Relaxed structures from a DFT study of the reaction GeCl4(g) → GeCl3* + Cl* (dissociative adsorption) at neighbouring atoms of two dimers in one row (bare Ge and bare Ge) on otherwise H-covered Si(001)-2×1

They can include metastable forms and reference structures, such as a clean host or a free molecule. Learned potentials proposed many of the starting structures, and made any amorphous part.

A slab (Cl4Ge3H46Si110), relaxed in r2SCAN+rVV10 with the first 64 atoms held:
163
Lattice="15.3748 0 0 0 15.3748 0 0 0 27.5" pbc="T T F"
H 1.922 0.789 6
H 5.766 0.789 6
H 9.609 0.789 6
H 13.453 0.789 6
H 1.922 3.055 6
H 5.766 3.055 6
H 9.609 3.055 6
H 13.453 3.055 6
H 1.922 4.633 6
H 5.766 4.633 6
H 9.609 4.633 6
H 13.453 4.633 6
H 1.922 6.899 6
H 5.766 6.899 6
H 9.609 6.899 6
H 13.453 6.899 6
H 1.922 8.476 6
H 5.766 8.476 6
H 9.609 8.476 6
H 13.453 8.476 6
H 1.922 10.742 6
H 5.766 10.742 6
H 9.609 10.742 6
H 13.453 10.742 6
H 1.922 12.32 6
H 5.766 12.32 6
H 9.609 12.32 6
H 13.453 12.32 6
H 1.922 14.586 6
H 5.766 14.586 6
H 9.609 14.586 6
H 13.453 14.586 6
Si 1.922 1.922 6.968
Si 5.766 1.922 6.968
Si 9.609 1.922 6.968
Si 13.453 1.922 6.968
Si 1.922 5.766 6.968
Si 5.766 5.766 6.968
Si 9.609 5.766 6.968
Si 13.453 5.766 6.968
Si 1.922 9.609 6.968
Si 5.766 9.609 6.968
Si 9.609 9.609 6.968
Si 13.453 9.609 6.968
Si 1.922 13.453 6.968
Si 5.766 13.453 6.968
Si 9.609 13.453 6.968
Si 13.453 13.453 6.968
Si 0 1.922 8.327
Si 3.844 1.922 8.327
Si 7.687 1.922 8.327
Si 11.531 1.922 8.327
Si 0 5.766 8.327
Si 3.844 5.766 8.327
Si 7.687 5.766 8.327
Si 11.531 5.766 8.327
Si 0 9.609 8.327
Si 3.844 9.609 8.327
Si 7.687 9.609 8.327
Si 11.531 9.609 8.327
Si 0 13.453 8.327
Si 3.844 13.453 8.327
Si 7.687 13.453 8.327
Si 11.531 13.453 8.327
Si 3.879 0.001 9.685
Si 7.656 0 9.685
Si 11.567 0.001 9.681
Si 15.342 0.001 9.683
Si 3.87 3.842 9.676
Si 7.653 3.844 9.68
Si 11.573 3.843 9.677
Si 15.345 3.843 9.68
Si 3.879 7.691 9.685
Si 7.659 7.69 9.687
Si 11.569 7.69 9.683
Si 15.345 7.689 9.683
Si 3.871 11.533 9.682
Si 7.649 11.527 9.692
Si 11.548 11.522 9.701
Si 15.338 11.532 9.684
Si 9.615 3.822 10.942
Si 1.923 0 10.956
Si 1.922 3.843 10.958
Si 1.925 7.692 10.96
Si 9.616 7.697 10.962
Si 1.918 11.534 10.958
Si 9.589 11.518 10.995
Si 9.614 15.359 10.953
Si 5.756 3.834 11.108
Si 13.46 3.837 11.119
Si 5.77 7.704 11.128
Si 13.457 7.694 11.125
Si 5.753 11.549 11.125
Si 13.451 11.538 11.127
Si 5.767 15.371 11.128
Si 13.454 15.373 11.123
Si 9.641 5.756 12.241
Si 1.923 1.921 12.273
Si 9.613 1.91 12.267
Si 1.924 5.766 12.27
Si 1.924 9.614 12.278
Si 9.613 9.578 12.349
Si 1.922 13.456 12.275
Si 9.597 13.452 12.289
Si 5.765 1.924 12.522
Si 13.455 1.919 12.525
Si 5.737 5.761 12.491
Si 13.472 5.761 12.51
Si 5.754 9.631 12.531
Si 13.459 9.618 12.527
Si 5.789 13.461 12.542
Si 13.44 13.458 12.532
Si 7.775 5.707 13.687
Si 11.449 5.753 13.749
Si 0.11 1.921 13.766
Si 3.736 1.921 13.766
Si 7.798 1.924 13.756
Si 11.423 1.911 13.763
Si 0.116 5.765 13.766
Si 3.732 5.765 13.768
Si 0.111 9.615 13.768
Si 3.731 9.62 13.78
Si 11.458 9.663 13.807
Si 7.734 9.844 13.833
Si 7.812 13.422 13.791
Si 11.412 13.439 13.775
Si 0.103 13.458 13.762
Si 3.742 13.458 13.76
Ge 8.487 7.762 14.624
Si 0.719 0 14.986
Si 3.127 -0.001 14.985
Si 8.39 0 14.97
Si 0.72 3.843 14.986
Si 3.128 3.842 14.986
Si 8.424 3.844 14.969
Si 10.828 3.842 14.977
Si 0.718 7.69 14.983
Si 3.127 7.688 14.987
Si 10.908 7.694 14.956
Si 0.71 11.54 14.986
Si 3.117 11.548 14.987
Si 10.771 11.555 15.032
Si 10.8 15.369 14.983
Ge 8.286 11.626 15.378
H 0.183 0.002 16.379
H 3.662 0.002 16.379
H 7.864 0.024 16.369
H 11.337 0.01 16.377
H 0.184 3.847 16.38
H 3.666 3.848 16.38
H 7.865 3.879 16.353
H 11.352 3.855 16.375
H 11.249 7.635 16.407
H 0.186 7.684 16.378
H 3.65 7.669 16.385
H 0.176 11.537 16.38
H 3.638 11.563 16.387
H 11.453 11.556 16.364
Cl 7.093 6.724 17.337
Cl 5.659 9.847 17.636
Cl 9.051 9.383 18.289
Ge 7.115 8.552 18.442
Cl 6.67 8.122 20.461

A slab (Cl4Ge3H46Si110), relaxed in r2SCAN+rVV10 with the first 64 atoms held:
163
Lattice="15.3748 0 0 0 15.3748 0 0 0 27.5" pbc="T T F"
H 1.922 0.789 6
H 5.766 0.789 6
H 9.609 0.789 6
H 13.453 0.789 6
H 1.922 3.055 6
H 5.766 3.055 6
H 9.609 3.055 6
H 13.453 3.055 6
H 1.922 4.633 6
H 5.766 4.633 6
H 9.609 4.633 6
H 13.453 4.633 6
H 1.922 6.899 6
H 5.766 6.899 6
H 9.609 6.899 6
H 13.453 6.899 6
H 1.922 8.476 6
H 5.766 8.476 6
H 9.609 8.476 6
H 13.453 8.476 6
H 1.922 10.742 6
H 5.766 10.742 6
H 9.609 10.742 6
H 13.453 10.742 6
H 1.922 12.32 6
H 5.766 12.32 6
H 9.609 12.32 6
H 13.453 12.32 6
H 1.922 14.586 6
H 5.766 14.586 6
H 9.609 14.586 6
H 13.453 14.586 6
Si 1.922 1.922 6.968
Si 5.766 1.922 6.968
Si 9.609 1.922 6.968
Si 13.453 1.922 6.968
Si 1.922 5.766 6.968
Si 5.766 5.766 6.968
Si 9.609 5.766 6.968
Si 13.453 5.766 6.968
Si 1.922 9.609 6.968
Si 5.766 9.609 6.968
Si 9.609 9.609 6.968
Si 13.453 9.609 6.968
Si 1.922 13.453 6.968
Si 5.766 13.453 6.968
Si 9.609 13.453 6.968
Si 13.453 13.453 6.968
Si 0 1.922 8.327
Si 3.844 1.922 8.327
Si 7.687 1.922 8.327
Si 11.531 1.922 8.327
Si 0 5.766 8.327
Si 3.844 5.766 8.327
Si 7.687 5.766 8.327
Si 11.531 5.766 8.327
Si 0 9.609 8.327
Si 3.844 9.609 8.327
Si 7.687 9.609 8.327
Si 11.531 9.609 8.327
Si 0 13.453 8.327
Si 3.844 13.453 8.327
Si 7.687 13.453 8.327
Si 11.531 13.453 8.327
Si 3.876 0.001 9.682
Si 7.656 -0.001 9.685
Si 11.567 0 9.681
Si 15.344 0.001 9.682
Si 3.875 3.843 9.682
Si 7.655 3.844 9.685
Si 11.568 3.843 9.679
Si 15.346 3.843 9.682
Si 3.876 7.686 9.684
Si 7.657 7.688 9.689
Si 11.557 7.689 9.689
Si 15.342 7.686 9.683
Si 3.875 11.532 9.683
Si 7.656 11.53 9.688
Si 11.557 11.53 9.688
Si 15.34 11.533 9.681
Si 1.923 0.002 10.957
Si 1.924 3.846 10.96
Si 9.615 3.841 10.952
Si 1.921 7.687 10.959
Si 9.605 7.693 10.978
Si 1.919 11.535 10.954
Si 9.604 11.524 10.975
Si 9.614 15.371 10.955
Si 5.764 0.002 11.122
Si 13.456 0.001 11.121
Si 5.762 3.842 11.123
Si 13.457 3.84 11.118
Si 5.764 7.684 11.127
Si 13.453 7.686 11.123
Si 5.762 11.534 11.125
Si 13.452 11.535 11.121
Si 1.923 1.923 12.274
Si 9.615 1.919 12.266
Si 1.926 5.767 12.28
Si 9.614 5.761 12.276
Si 1.916 9.613 12.268
Si 9.612 9.61 12.319
Si 9.612 13.45 12.28
Si 1.921 13.455 12.273
Si 5.766 1.922 12.526
Si 13.455 1.921 12.523
Si 5.756 5.761 12.528
Si 13.457 5.758 12.517
Si 5.747 9.61 12.522
Si 13.457 9.613 12.517
Si 5.76 13.457 12.524
Si 13.454 13.457 12.523
Si 0.109 1.923 13.765
Si 3.735 1.923 13.768
Si 7.802 1.918 13.756
Si 11.425 1.92 13.763
Si 7.787 5.718 13.754
Si 0.106 5.764 13.763
Si 3.733 5.771 13.785
Si 11.434 5.757 13.762
Si 0.105 9.615 13.76
Si 3.721 9.614 13.764
Si 7.753 9.615 13.782
Si 11.45 9.614 13.783
Si 0.108 13.456 13.765
Si 3.732 13.456 13.768
Si 7.786 13.479 13.759
Si 11.429 13.455 13.769
Si 0.716 0.002 14.986
Si 3.125 0.003 14.988
Si 8.405 0.01 14.983
Si 10.813 0.001 14.986
Si 0.713 3.844 14.987
Si 3.121 3.842 14.991
Si 8.413 3.821 14.986
Si 10.818 3.84 14.986
Si 0.701 7.691 14.978
Si 3.106 7.701 14.989
Ge 8.421 7.666 14.968
Si 10.871 7.683 14.983
Si 0.714 11.534 14.985
Si 3.123 11.534 14.987
Ge 8.396 11.544 15.026
Si 10.855 11.535 14.999
H 0.179 0.001 16.379
H 3.66 0.002 16.381
H 7.865 0.013 16.375
H 11.348 0.006 16.38
H 0.177 3.843 16.38
H 3.648 3.83 16.389
H 7.882 3.802 16.379
H 11.352 3.84 16.381
H 0.165 7.693 16.371
H 3.611 7.737 16.391
H 11.395 7.67 16.38
H 0.176 11.531 16.377
H 3.66 11.527 16.38
H 11.4 11.548 16.388
Cl 5.812 5.95 17.314
Cl 7.045 9.135 17.987
Cl 9.06 6.336 18.444
Ge 7.085 7.093 18.563
Cl 6.399 6.933 20.559
